Relaxed structures: amorphous La51Zr42Ge7 oxide

A learned potential made each cell by melting and quenching, and DFT then relaxed it at 0 K.

A cell of the glass, with its volume free (Ge3La18O63Zr15), relaxed in r2SCAN+rVV10:
99
Lattice="11.3369 0 0 0 11.3369 0 0 0 11.3369" pbc="T T T"
Zr 0.123 0.336 0.362
O 0.72 5.604 0.713
La 3.112 2.115 0.827
O 3.426 8.788 0.788
O 7.817 9.222 0.802
O 9.117 5.723 0.949
La 10.746 7.459 0.85
O 5.543 1.82 1.027
O 5.402 6.42 0.972
O 0.574 1.995 1.428
La 5.693 8.699 1.526
La 10.811 4.058 1.929
La 2.98 6.297 1.966
O 2.866 3.965 2.211
La 7.175 5.217 2.215
O 0.151 10.724 2.174
Ge 5.858 1.064 2.577
O 1.267 7.834 2.695
La 9.135 10.163 2.682
O 5.181 10.806 2.706
O 7.618 0.859 2.771
O 2.731 0.956 2.89
La 2.573 9.852 2.896
O 8.666 3.421 2.961
O 4.287 7.995 3.319
O 7.127 7.521 3.429
Zr 0.815 1.24 3.569
O 10.943 5.589 3.613
O 5.266 5.341 3.671
O 5.385 2.236 3.78
O 10.092 8.284 3.823
O 9.961 0.833 3.889
Ge 8.562 1.933 3.883
O 0.117 3.041 4.012
La 3.516 3.883 4.369
Zr 0.523 7.111 4.451
Zr 5.479 7.09 4.6
O 2.475 6.074 4.761
O 0.996 10.89 4.78
O 8.289 10.137 4.909
O 3.488 9.941 5.112
Zr 8.713 7.537 5.183
O 2.178 2.04 5.322
O 7.959 5.608 5.263
La 4.349 0.694 5.373
O 8.172 2.386 5.51
La 10.096 4.312 5.61
O 10.409 6.586 5.981
O 6.742 8.07 6.142
La 10.546 10.822 6.05
O 1.327 8.034 6.189
O 4.974 5.97 6.351
O 4.566 2.943 6.582
O 1.284 4.504 6.645
Ge 1.315 2.733 6.684
La 6.734 4.056 6.674
O 11.04 2.022 6.761
O 9.312 8.718 6.8
Zr 2.535 9.601 6.807
Zr 7.546 9.98 6.787
O 5.995 11.227 6.841
Zr 2.836 6.266 6.851
O 3.935 8.081 7.091
O 3.196 0.231 7.345
O 8.761 3.938 7.833
O 0.765 10.369 7.815
Zr 5.714 7.432 7.942
O 8.811 11.014 8.049
O 2.009 2.477 8.303
La 10.977 7.803 8.293
O 3.591 4.972 8.354
La 9.483 1.826 8.648
Zr 4.063 2.96 8.566
O 1.897 6.96 8.565
O 6.797 9.132 8.645
O 6.453 5.748 8.793
O 6.103 2.555 8.882
O 3.05 9.781 9.035
La 5.166 10.982 8.972
Zr 1.88 0.354 9.075
O 10.761 5.672 9.285
O 4.805 7.621 9.734
O 0.149 1.262 9.781
O 3.707 1.267 9.804
La 1.471 4.954 9.809
La 8.611 5.285 9.924
O 9.213 8.02 9.97
Zr 2.731 8.229 10.321
Zr 8.306 9.794 10.265
O 6.979 0.233 10.378
Zr 5.007 5.582 10.495
O 8.706 2.781 10.633
O 3.99 3.761 10.556
O 0.754 8.355 10.584
Zr 6.784 2.324 10.761
O 3.057 6.235 10.958
O 1.946 11.228 11.133
O 6.614 4.366 11.246
O 9.732 10.801 11.203

A cell of the glass, with its volume free (Ge2La18O61Zr15), relaxed in r2SCAN+rVV10:
96
Lattice="11.3911 0 0 0 11.3911 0 0 0 11.3911" pbc="T T T"
O 9.325 4.801 0.028
Zr 9.385 2.622 0.236
O 0.504 8.254 0.264
O 8.869 0.682 0.441
La 9.997 9.828 0.41
O 3.249 8.466 0.473
O 0.005 2.708 0.641
La 1.686 0.909 0.91
O 0.831 5.53 0.869
Ge 8.523 6.124 0.935
O 6.212 11.388 0.891
Zr 4.529 10.024 0.997
La 5.437 2.427 1.246
O 6.82 6.12 1.33
O 3.245 2.648 1.413
O 3.775 5.768 1.47
La 1.87 7.28 1.947
O 8.941 3.105 2.177
O 3.251 10.979 2.292
O 0.225 10.971 2.392
O 9.479 6.156 2.455
O 8.806 9.731 2.519
La 11.078 4.3 2.558
O 5.586 9.447 2.767
Zr 7.03 10.856 2.942
O 6.097 1.224 3.295
O 6.182 3.676 3.265
La 5.112 5.675 3.453
O 8.695 0.814 3.625
Zr 10.158 10.907 3.737
Zr 7.829 2.666 3.839
O 3.587 7.57 3.92
O 0.971 8.428 3.856
La 8.714 7.703 4.033
O 0.889 5.748 4.125
La 2.111 10.423 4.173
O 0.028 3.001 4.551
O 6.638 6.997 4.918
O 7.069 10.303 4.926
O 9.784 9.401 4.965
Zr 2 7.147 5.1
O 2.559 1.177 5.217
La 4.727 2.067 5.2
O 8.574 4.007 5.191
O 4.057 4.328 5.234
O 0.129 11.276 5.243
La 5.245 8.805 5.362
O 7.13 1.759 5.78
Zr 0.76 1.741 5.854
La 10.937 4.938 6.192
O 9.696 7.05 6.223
O 1.872 8.894 6.29
O 5.015 11.228 6.459
O 3.91 7.072 6.617
O 10.033 2.128 6.819
La 10.917 9.164 6.844
O 1.402 6.221 6.904
Zr 6.985 11.213 6.868
Zr 8.193 3.133 7.045
O 1.328 3.226 7.215
La 7.538 6.386 7.178
La 3.397 4.659 7.349
O 6.939 8.954 7.263
O 9.186 10.872 7.523
O 6.549 4.252 7.655
O 4.461 2.539 7.844
O 9.252 4.708 7.802
O 0.472 0.666 7.89
Zr 2.582 7.712 8.049
Ge 10.077 0.857 8.078
O 7.518 1.608 8.386
La 3.849 0.338 8.77
O 3.164 9.417 8.877
O 6.181 10.848 8.865
O 0.719 8.221 8.962
Zr 0.668 2.621 9.09
Zr 5.912 3.079 9.254
O 6.78 6.968 9.276
O 3.203 6.315 9.391
Zr 6.94 8.976 9.365
O 10.114 1.85 9.569
O 0.773 4.5 9.591
O 2.253 2.087 10.02
O 8.388 10.129 10.125
O 5.288 1.411 10.269
La 11.027 6.377 10.372
Zr 7.239 0.517 10.482
O 4.944 4.228 10.531
Zr 1.819 9.379 10.52
O 7.404 2.632 10.832
O 0.51 10.83 10.758
O 5.71 8.969 10.937
La 5.087 6.669 11.041
O 3.239 10.95 11.02
La 2.581 4.279 11.287
O 9.072 7.515 11.359

A cell of the glass, with its volume free (Ge3La18O63Zr15), relaxed in r2SCAN+rVV10:
99
Lattice="11.4075 0 0 0 11.4075 0 0 0 11.4075" pbc="T T T"
La 5.662 2.237 0.122
O 10.813 7.003 0.146
Zr 8.907 1.038 0.205
La 8.972 8.107 0.729
O 4.949 0.364 1.141
O 5.951 4.477 1.197
O 8.172 10.636 1.239
O 3.516 2.872 1.281
O 1.412 8.879 1.284
O 10.686 3.95 1.527
O 2.9 5.514 1.501
O 7.457 1.893 1.666
O 6.767 7.583 1.73
La 5.898 9.841 1.699
O 10.097 0.878 1.923
La 8.186 4.252 2.055
La 0.494 6.145 2.115
La 2.947 0.663 2.227
O 9.27 6.419 2.519
O 10.171 9.401 2.509
Ge 9.207 10.903 2.738
Ge 0.577 9.396 2.795
La 4.327 4.281 3.075
O 4.063 10.072 3.23
O 1.048 10.989 3.188
La 11.065 2.313 3.594
O 7.568 10.491 3.667
O 4.546 1.862 3.844
O 0.631 7.965 3.819
La 6.804 1.457 3.985
O 1.928 2.078 4.033
La 7.543 7.059 3.973
O 6.705 4.889 4.094
O 8.777 3.144 4.179
O 0.91 5.015 4.204
O 9.73 0.229 4.305
O 5.919 8.543 5.185
Zr 4.268 9.906 5.161
O 3.74 3.981 5.347
Zr 3.25 1.893 5.514
O 8.761 8.571 5.594
O 5.713 11.263 5.636
Zr 7.342 9.922 5.704
Zr 7.929 4.098 5.816
O 10.997 2.003 5.93
Zr 1.843 4.767 5.949
O 8.723 5.984 5.885
O 2.814 11.208 5.903
O 6.541 2.615 6.004
La 10.817 7.443 5.951
Zr 10.358 0.186 6.219
O 0.04 9.914 6.303
O 3.331 8.71 6.498
O 8.428 11.358 6.747
O 1.935 2.997 6.854
O 0.261 5.249 7.156
O 3.168 5.741 7.242
Zr 1.763 9.939 7.344
O 4.255 1.657 7.51
O 8.844 3.257 7.581
O 6.813 4.961 7.569
O 1.248 7.887 7.561
La 6.668 1.14 7.844
La 7.472 7.142 7.796
O 6.774 9.673 7.832
La 11.243 2.965 8.005
La 4.629 4.01 7.976
Zr 3.264 7.45 8.164
O 1.615 0.443 8.321
O 10.509 0.434 8.335
O 9.638 7.809 8.343
O 5.216 7.548 8.813
O 3.367 9.723 8.921
La 8.992 10.073 9.005
Zr 3.406 0.803 9.193
Zr 8.04 4.152 9.279
O 6.392 3 9.379
La 0.058 6.679 9.392
Zr 5.518 9.511 9.522
O 5.26 0.14 9.629
O 10.142 4.542 9.628
O 0.748 9.56 9.561
Zr 0.344 0.102 10.042
O 7.89 0.624 9.969
O 3.38 2.577 9.999
O 7.578 5.969 10.034
O 2.363 7.322 10.023
O 4.174 5.099 10.102
O 7.185 8.939 10.487
O 10.982 1.983 10.692
O 0.925 4.422 10.835
Zr 2.371 9.156 10.912
O 10.117 10.75 10.919
O 2.217 11.349 10.998
O 8.735 3.222 11.187
Ge 10.658 3.698 11.163
Zr 2.854 4.235 11.326
La 5.61 6.517 11.267
O 4.434 8.925 11.3

A cell of the glass, with its volume free (Ge2La20O66Zr16), relaxed in r2SCAN+rVV10:
104
Lattice="11.5904 0 0 0 11.5904 0 0 0 11.5904" pbc="T T T"
La 6.983 4.807 0.119
La 9.665 2.106 0.247
O 5.909 1.083 0.319
O 1.591 9.679 0.272
La 3.595 1.347 0.367
La 0.653 7.452 0.545
O 4.665 5.078 0.604
O 11.027 11.478 0.641
O 10.269 8.528 0.787
Zr 3.471 8.982 0.809
Zr 9.458 10.249 0.831
O 8.437 3.703 1.324
O 5.402 8.052 1.369
O 8.278 0.494 1.499
Zr 1.17 4.025 1.616
O 3.625 10.806 1.708
Ge 6.508 0.491 1.847
O 7.564 6.702 1.938
O 2.196 2.204 1.978
O 0.259 5.794 2.175
O 2.733 7.809 2.214
O 6.514 10.397 2.43
O 11.1 3.249 2.506
La 9.513 5.452 2.643
La 1.088 11.202 2.556
Zr 7.343 8.451 2.914
O 9.178 9.757 2.881
O 2.496 4.724 3.02
La 4.624 6.166 2.975
O 5.631 1.251 3.145
O 0.528 9.233 3.731
O 5.239 4.174 3.827
O 10.948 0.54 3.902
La 4.592 10.489 4.002
La 3.463 2.722 4.119
La 1.325 6.803 4.101
O 5.764 8.329 4.102
La 8.47 0.172 4.156
O 2.604 0.069 4.276
O 10.609 6.997 4.299
O 8.887 2.381 4.392
Zr 10.878 2.507 4.365
O 8.35 5.268 4.594
Zr 10.327 8.997 4.632
O 8.334 8.153 4.693
O 3.525 6.874 4.993
La 6.989 3.688 5.249
O 6.519 11.074 5.341
O 1.18 2.3 5.36
O 11.058 4.234 5.537
O 9.436 10.475 5.811
O 4.252 1.53 6.134
La 9.682 6.078 6.334
O 3.089 4.185 6.369
La 6.895 8.804 6.375
La 2.116 0.256 6.486
O 1.239 6.027 6.62
O 11.036 8.407 6.581
O 4.18 10.391 6.62
Zr 1.11 3.897 6.731
O 5.506 5.063 6.75
Zr 3.624 6.189 6.823
Zr 5.657 0.316 7.006
O 9.47 2.001 7.297
O 6.603 2.132 7.386
O 8.054 4.683 7.391
O 5.259 7.547 7.608
O 2.147 2.111 7.895
O 8.034 7.308 7.897
O 2.627 7.582 8.006
Zr 0.652 7.805 8.013
O 7.165 10.63 7.99
La 9.583 11.476 7.966
La 4.404 3.072 8.187
Zr 6.506 5.904 8.274
O 1.438 10.037 8.399
Zr 8.216 2.95 8.513
O 0.42 3.827 8.642
O 10.849 6.338 8.692
La 3.788 9.344 8.685
O 4.865 0.386 8.942
O 4.1 5.378 8.918
O 11.432 0.699 9.255
O 6.52 4.14 9.481
Zr 1.234 2.132 9.694
O 8.337 1.307 9.823
O 0.105 8.447 9.916
La 9.317 7.85 10.02
O 9.327 3.814 10.067
Zr 11.035 4.845 10.157
O 9.773 10.26 10.198
La 6.756 11.297 10.167
Zr 0.458 10.545 10.289
O 3.046 3.143 10.41
O 6.726 6.931 10.406
O 2.008 0.435 10.619
Zr 3.361 5.422 10.752
O 5.066 9.446 10.757
O 3.125 7.441 10.97
O 0.164 3.078 11.301
O 1.372 5.277 11.332
O 10.091 6.11 11.385
Ge 6.224 8.263 11.432
O 7.662 9.281 11.586

A cell of the glass, with its volume free (Ge3La18O63Zr15), relaxed in r2SCAN+rVV10:
99
Lattice="11.3572 0 0 0 11.3572 0 0 0 11.3572" pbc="T T T"
O 6.22 2.027 0.392
O 10.779 5.138 0.436
O 0.368 7.774 0.44
O 0.072 1.004 0.562
O 3.724 4.871 0.62
O 5.945 8.22 0.642
O 8.815 3.364 0.72
Zr 10.948 2.964 0.795
La 4.058 2.653 1.202
O 1.499 3.371 1.295
La 1.555 5.856 1.388
O 6.533 10.837 1.439
O 3.333 7.711 1.473
O 1.621 10.2 1.54
O 10.009 10.258 1.598
Zr 8.894 5.359 1.694
La 5.251 6.266 1.708
La 8.031 1.351 1.923
Zr 0.267 8.839 2.073
O 9.521 7.256 2.293
La 4.259 10.008 2.323
La 7.856 8.958 2.424
O 3.184 0.971 2.65
O 10.321 2.064 2.652
O 7.19 5.319 2.769
La 0.819 0.635 2.867
O 10.158 4.789 3.212
O 1.04 7.267 3.175
O 4.761 3.139 3.365
O 5.852 8.553 3.714
O 4.436 5.92 3.837
O 8.211 11.025 3.798
O 7.618 2.449 4.021
O 10.83 9.366 3.967
O 5.288 0.101 4.12
O 2.789 9.68 4.209
Zr 3.997 1.647 4.409
La 10.381 6.748 4.495
La 9.805 2.962 4.745
La 6.12 4.443 4.73
La 2.923 7.164 4.76
O 2.072 2.414 4.949
O 8.407 8.447 4.985
O 11.234 0.528 5.093
Zr 6.97 0.778 5.143
Zr 9.655 10.415 5.193
O 1.164 5.628 5.363
Zr 6.446 8.614 5.607
O 5.578 2.171 5.831
O 8.952 5.154 5.802
Ge 3.184 10.086 5.862
O 8.758 0.953 6.142
O 3.357 0.463 6.24
Zr 1.966 4.042 6.238
O 3.951 4.521 6.345
O 4.386 8.91 6.285
O 6.911 10.429 6.404
O 6.307 6.685 6.478
Zr 1.216 1.033 6.586
O 11.346 2.865 6.592
O 1.557 10.053 6.597
O 9.942 9.886 7.105
Zr 8.141 5.847 7.474
O 2.996 6.82 7.467
O 2.299 2.52 7.719
Zr 4.87 5.785 7.878
La 4.595 2.162 7.993
O 6.707 4.562 7.956
O 1.026 4.841 8.067
O 0.134 7.562 8.124
Zr 0.325 9.688 8.209
O 0.471 0.461 8.325
Ge 1.521 6.527 8.348
La 8.327 11.304 8.328
Zr 10.598 3.296 8.446
O 8.289 7.453 8.683
O 9.002 2.228 8.794
O 9.467 4.936 8.797
O 4.419 4.278 9.07
O 6.359 1.24 9.164
O 5.275 7.085 9.397
O 1.958 9.553 9.421
O 6.641 9.846 9.666
O 10.551 10.025 9.905
La 2.341 3.927 10.036
O 0.192 2.939 10.114
La 7.442 3.36 10.102
O 1.955 6.408 10.058
O 3.386 1.873 10.331
La 10.171 6.912 10.319
Zr 6.98 7.922 10.275
La 1.74 0.212 10.62
La 3.507 8.311 10.592
Zr 6.01 0.002 10.895
O 8.417 0.275 10.932
O 7.876 6.087 11.269
O 8.67 8.73 11.283
Ge 9.513 10.305 11.272
O 4.146 10.628 11.263

A cell of the glass, with its volume free (Ge2La18O61Zr15), relaxed in r2SCAN+rVV10:
96
Lattice="11.1435 0 0 0 11.1435 0 0 0 11.1435" pbc="T T T"
O 8.496 3.435 0
O 5.862 5.868 0.315
Zr 10.67 8.76 0.275
Zr 4.392 4.551 0.626
Zr 9.626 5.061 0.807
La 4.268 0.567 0.935
Zr 1.479 4.04 0.947
O 2.739 5.83 1.035
O 1.978 0.167 1.134
Zr 0.141 1.076 1.094
La 7.361 7.556 1.15
O 9.214 0.853 1.296
O 10.342 7 1.337
Zr 7.537 1.98 1.48
O 3.277 2.874 1.46
O 6.062 3.384 1.57
O 10.714 3.488 1.697
O 10.994 9.59 2.147
O 8.301 5.448 2.291
O 6.654 0.367 2.535
O 4.163 9.818 2.488
O 4.537 4.903 2.766
La 3.792 7.182 3.063
O 8.348 8.453 3.114
O 0.241 1.112 3.22
O 1.739 4.149 3.188
O 8.022 2.923 3.332
Zr 6.622 4.62 3.264
O 6.208 6.769 3.26
La 1.845 10.38 3.342
Zr 3.574 3.234 3.499
La 9.169 10.741 3.54
La 10.679 7.59 3.613
O 4.013 1.185 3.673
Zr 5.403 10.648 3.903
La 10.36 3.149 3.954
O 1.863 8.056 3.973
O 5.539 3.538 4.749
Zr 7.177 7.808 4.737
O 5.103 8.779 4.736
O 10.649 5.446 4.85
O 7.341 9.963 4.974
O 10.808 9.771 5.09
O 9.31 1.235 5.237
O 7.504 5.458 5.257
O 3.712 6.292 5.342
O 2.687 2.906 5.36
O 2.799 10.736 5.505
O 9.111 7.416 5.556
O 5.605 0.491 5.758
La 1.723 5.107 5.912
Ge 9.213 5.564 6.002
Zr 3.705 1.306 6.059
La 7.473 2.326 6.078
O 9.355 3.746 6.302
La 0.222 0.623 6.411
La 3.213 8.527 6.421
La 5.296 5.201 6.687
O 6.56 7.979 6.785
Zr 6.67 10.071 6.912
O 1.41 7.062 7.101
La 10.724 8.422 7.221
O 4.723 2.569 7.47
O 2.298 1.366 7.612
O 1.114 9.998 7.62
O 9.63 5.984 7.706
O 3.356 4.909 7.809
O 1.071 3.837 7.938
O 8.525 9.649 7.863
O 4.813 10.009 7.931
O 7.036 0.648 7.995
O 10.215 1.293 8.339
O 6.571 5.713 8.523
O 7.419 3.128 8.603
Zr 2.917 3.119 8.651
La 7.924 7.505 8.746
O 3.765 7.665 8.705
La 10.155 3.568 8.776
Zr 5.78 1.803 9.138
La 1.951 6.327 9.448
Ge 4.682 8.974 9.427
La 1.856 11.012 9.562
La 8.737 0.042 9.719
O 3.843 1.415 9.811
O 0.518 8.164 9.811
O 5.235 3.584 10.097
Zr 7.003 4.571 10.075
O 6.251 8.641 10.093
O 2.762 4.198 10.37
O 8.426 6.044 10.589
O 3.676 9.831 10.565
O 0.168 5.023 10.731
O 10.919 10.785 10.728
O 8.815 8.94 10.811
O 6.634 1.078 10.884
O 0.913 2.299 10.859
